Trigonal Cd2CrAl3O8 from first principles

This crystal was built from Zn2CrAl3O8 (R-3m; itself a constructed crystal) by replacing Zn by Cd.

Method
The geometry is from r2SCAN (VASP, 520 eV cutoff) under symmetry constraints. Single-point runs followed with the hybrid HSE06 (VASP). Values from PBEsol (VASP) follow a separate relaxation.

Computing times, on virtual CPUs of a shared Intel Xeon server
Method | k-points | One run
r2SCAN (VASP) | 7×7×7 | not given
PBEsol (VASP) | 7×7×7 | not given
HSE06 (VASP) | 3×3×3 | not given
PBEsol+DMFT (w2dynamics) | 8×8×8 | 11 min on 8 CPUs
One run is the wall time to compute the 14-atom cell from scratch, at fixed geometry with those k-points, plus any analysis of its bands, orbitals and charges, which differs between methods. Semilocal runs correct the energies, forces and stresses of HSE06 (VASP) for a coarse k-mesh, and a single run's time leaves them out. DMFT's k-points and times are for primitive cells, which can have fewer atoms, and one run covers its bands and all the iterations of its loop.

The HSE06 k-mesh is coarse, which can put its gap about 0.05 eV off. The spins were started parallel, and another order may lie lower.

Structure
The crystal is trigonal (R-3m). Its primitive cell in fractional coordinates:
a, b, c = 6.028, 6.028, 6.028 Å; α, β, γ = 58.71°, 58.71°, 58.71°
O 0.2294 0.2294 0.2294
O 0.7706 0.7706 0.7706
O 0.2362 0.8098 0.2362
O 0.7638 0.1902 0.7638
O 0.2362 0.2362 0.8098
O 0.7638 0.7638 0.1902
O 0.8098 0.2362 0.2362
O 0.1902 0.7638 0.7638
Al 0 0 0.5
Al 0.5 0 0
Al 0 0.5 0
Cr 0 0 0
Cd 0.3715 0.3715 0.3715
Cd 0.6285 0.6285 0.6285

Properties
Band gap (eV): r2SCAN gives 2.54, HSE06 gives 4.14, PBEsol gives 1.32
Formation energy (eV/atom): r2SCAN gives −2.590, PBEsol gives −2.352
Spin moment per atom (μB): r2SCAN gives 0.21, HSE06 gives 0.21, PBEsol gives 0.21
Volume per atom (Å³): r2SCAN gives 10.74, PBEsol gives 10.72
Harmonic-mean electron mass (m_e): r2SCAN gives 0.344, PBEsol gives 0.316

In r2SCAN the valence edge is mainly Cr d and O p; the conduction edge is mainly Cd s and O s. Dynamical mean-field theory (PBEsol+DMFT in w2dynamics; U = 5.7 eV and J = 0.7 eV on Cr d; a static U of 8 eV on O p) describes the paramagnet at 600 K. Such results depend on U and J, and a gap is typically 0.6 eV off. The paramagnet is an insulator, whose states are 81% Cr d just below the gap and 72% just above. It has a gap of about 3.1 eV and unscreened d moments of up to 3.0 μB.

Stability
At 0 K, the machine-learned potential PET-OMat-S finds no imaginary vibration at the zone centre.